Relaxed surfaces of Mg2HgSe3 (Cc)

Miller indices refer to the conventional cell with roughly a = 7.4 Å, b = 12.9 Å, c = 7.5 Å, beta = 109.7°. A slab's termination, or an adsorbate's site, needn't be the most stable one. Unless it was free, the lattice is the bulk crystal's, which may come from another functional.

A (010) slab (4 Hg, 8 Mg and 12 Se atoms), relaxed in r2SCAN:
24
Lattice="7.3688 0 0 2.4805 6.9634 0 0 0 24.9842" pbc="T T F"
Se 7.481 2.562 7.042
Se 4.952 6.194 7.056
Mg 0.229 0.146 7.687
Hg 5.281 3.726 7.721
Mg 8.582 3.416 9.18
Mg 6.107 6.933 9.207
Se 8.502 5.985 9.284
Se 3.612 2.535 9.427
Se 7.288 2.608 11.299
Se 4.963 6.013 11.365
Mg 4.843 3.437 11.498
Hg 9.801 6.89 11.509
Hg 8.561 3.408 13.475
Mg 6.083 6.919 13.486
Se 3.723 2.532 13.619
Se 8.528 6.09 13.685
Se 4.852 6.017 15.557
Se 7.262 2.504 15.7
Mg 4.867 3.451 15.777
Mg 9.822 6.898 15.804
Hg 4.041 0.245 17.263
Mg 1.469 3.628 17.297
Se 3.711 2.713 17.928
Se 8.721 6.044 17.942

A (33-1) slab (10 Hg, 20 Mg and 30 Se atoms), relaxed in r2SCAN with the first 12 atoms held:
60
Lattice="7.3688 0 0 0.0364 20.8904 0 0 0 22.9748" pbc="T T F"
Se 4.551 7.842 11.414
Se 7.038 11.22 11.439
Mg 7.081 3.448 11.483
Mg 2.15 6.929 11.469
Mg 4.597 10.414 11.495
Hg 7.039 13.894 11.479
Se 2.229 14.701 11.495
Hg 2.201 17.376 11.519
Se 4.726 18.286 11.505
Mg 4.639 20.859 11.509
Se 7.011 0.877 11.554
Se 2.116 4.359 11.56
Se 7.062 0.851 6.972
Se 2.201 4.224 6.983
Se 4.777 7.688 7.091
Se 7.265 11.303 7.135
Se 2.211 14.755 7.179
Se 4.695 18.215 7.174
Mg 7.352 3.242 7.667
Hg 2.489 6.697 7.747
Mg 7.378 13.734 7.733
Mg 2.494 17.173 7.717
Mg 4.945 20.643 7.665
Hg 5.043 10.166 7.776
Hg 0.8 0.058 9.226
Hg 3.292 3.496 9.274
Mg 5.82 6.929 9.323
Mg 0.952 10.434 9.293
Mg 3.357 13.904 9.276
Se 5.755 14.838 9.314
Mg 5.824 17.414 9.309
Se 0.886 18.249 9.343
Se 3.4 0.805 9.391
Se 5.889 4.353 9.385
Se 0.858 7.855 9.445
Se 3.35 11.336 9.449
Se 3.3 0.878 13.53
Se 5.786 4.313 13.528
Se 0.947 7.764 13.598
Se 3.446 11.297 13.617
Mg 3.372 3.453 13.684
Hg 5.71 6.997 13.748
Mg 3.375 13.871 13.687
Se 5.781 14.799 13.668
Mg 5.83 17.377 13.676
Se 0.87 18.297 13.671
Mg 0.929 20.875 13.666
Hg 0.859 10.449 13.768
Hg 0.108 3.207 15.218
Mg 2.44 17.117 15.248
Hg 4.988 20.562 15.211
Mg 2.476 6.726 15.31
Mg 4.943 10.202 15.324
Mg 7.38 13.663 15.259
Se 2.211 14.694 15.789
Se 4.673 18.076 15.845
Se 7.204 0.724 15.897
Se 2.354 4.292 15.876
Se 4.636 7.811 16.003
Se 7.105 11.28 15.995

A (101) slab (10 Hg, 20 Mg and 30 Se atoms), relaxed in r2SCAN with the first 12 atoms held:
60
Lattice="12.0622 0 0 0 12.7631 0 0 0 22.9715" pbc="T T F"
Se 7.54 1.12 11.414
Se 1.509 5.262 11.414
Mg 0.006 3.177 11.49
Mg 6.037 3.205 11.49
Mg 6.06 7.431 11.47
Hg 0.008 7.485 11.486
Se 7.608 9.482 11.493
Se 1.576 9.663 11.493
Mg 0.029 11.714 11.47
Hg 6.04 11.66 11.486
Se 1.484 1.07 11.558
Se 7.515 5.312 11.558
Se 1.578 1.114 6.95
Se 7.609 5.268 6.95
Se 1.677 9.453 7.13
Se 7.708 9.692 7.13
Se 7.636 1.079 7.168
Se 1.604 5.303 7.168
Mg 0.373 3.204 7.687
Mg 6.404 3.177 7.687
Mg 0.371 7.395 7.723
Hg 6.498 7.497 7.698
Hg 0.467 11.647 7.698
Mg 6.402 11.749 7.723
Hg 2.877 1.123 9.24
Hg 8.908 5.258 9.24
Mg 9.057 1.054 9.282
Mg 3.026 5.328 9.282
Se 10.484 7.473 9.313
Mg 3.011 9.543 9.312
Mg 9.043 9.602 9.312
Se 4.453 11.672 9.313
Se 10.583 3.121 9.39
Se 4.552 3.261 9.39
Se 4.494 7.439 9.435
Se 10.525 11.706 9.435
Se 4.526 7.468 13.535
Se 10.557 11.677 13.535
Se 4.552 3.152 13.584
Se 10.583 3.229 13.584
Mg 3.031 1.083 13.66
Mg 9.062 5.299 13.66
Se 10.494 7.448 13.667
Mg 3.028 9.549 13.667
Mg 9.059 9.596 13.667
Se 4.463 11.697 13.667
Hg 8.935 1.054 13.752
Hg 2.903 5.327 13.752
Hg 6.574 7.456 15.224
Hg 0.543 11.689 15.224
Mg 0.377 3.195 15.282
Mg 6.408 3.187 15.282
Mg 0.378 7.42 15.267
Mg 6.409 11.725 15.267
Se 1.698 1.146 15.846
Se 7.729 5.235 15.846
Se 1.694 9.466 15.844
Se 7.725 9.679 15.844
Se 7.558 1.072 15.988
Se 1.527 5.309 15.988

A (13-3) slab (10 Hg, 20 Mg and 30 Se atoms), relaxed in r2SCAN with the first 12 atoms held:
60
Lattice="12.7556 0 0 4.2358 12.0397 0 0 0 23.0091" pbc="T T F"
Se 4.026 4.834 11.424
Se 2.731 0.838 11.5
Hg 7.647 1.269 11.535
Se 9.821 2.836 11.506
Mg 1.966 3.296 11.523
Mg 9.028 5.283 11.516
Se 11.077 6.842 11.529
Mg 3.342 7.309 11.502
Mg 10.448 9.336 11.509
Se 12.612 10.726 11.515
Hg 4.76 11.358 11.496
Se 5.461 8.77 11.585
Se 11.161 6.812 6.98
Se 5.499 8.803 7.014
Se 9.933 2.818 7.13
Se 4.277 4.824 7.137
Se 12.69 10.684 7.145
Se 2.792 0.62 7.152
Mg 9.382 5.192 7.692
Mg 3.702 7.19 7.708
Mg 10.768 9.181 7.698
Mg 5.1 11.178 7.726
Hg 8.093 1.126 7.756
Hg 2.463 3.105 7.764
Hg 12.448 6.318 9.224
Mg 4.073 0.256 9.333
Mg 11.155 2.316 9.319
Mg 5.505 4.312 9.328
Hg 6.777 8.333 9.26
Mg 13.963 10.295 9.327
Se 16.02 11.852 9.311
Se 6.12 1.815 9.393
Se 7.631 5.753 9.411
Se 14.713 7.835 9.402
Se 9.047 9.833 9.411
Se 13.271 3.768 9.452
Se 8.963 9.86 13.544
Se 13.316 3.756 13.627
Se 7.631 5.839 13.603
Se 14.716 7.835 13.615
Se 16.015 11.879 13.648
Mg 4.059 0.304 13.687
Se 6.151 1.799 13.7
Mg 11.165 2.339 13.696
Mg 6.916 8.307 13.704
Mg 13.982 10.305 13.695
Hg 5.327 4.388 13.761
Hg 12.455 6.327 13.8
Mg 8.019 1.207 15.285
Mg 2.306 3.186 15.347
Mg 9.36 5.194 15.317
Mg 3.699 7.198 15.319
Hg 10.852 9.235 15.281
Hg 5.238 11.16 15.262
Se 9.85 2.809 15.824
Se 2.854 0.806 15.884
Se 5.629 8.687 15.882
Se 12.759 10.858 15.873
Se 4.078 4.824 16.038
Se 11.185 6.773 16.061
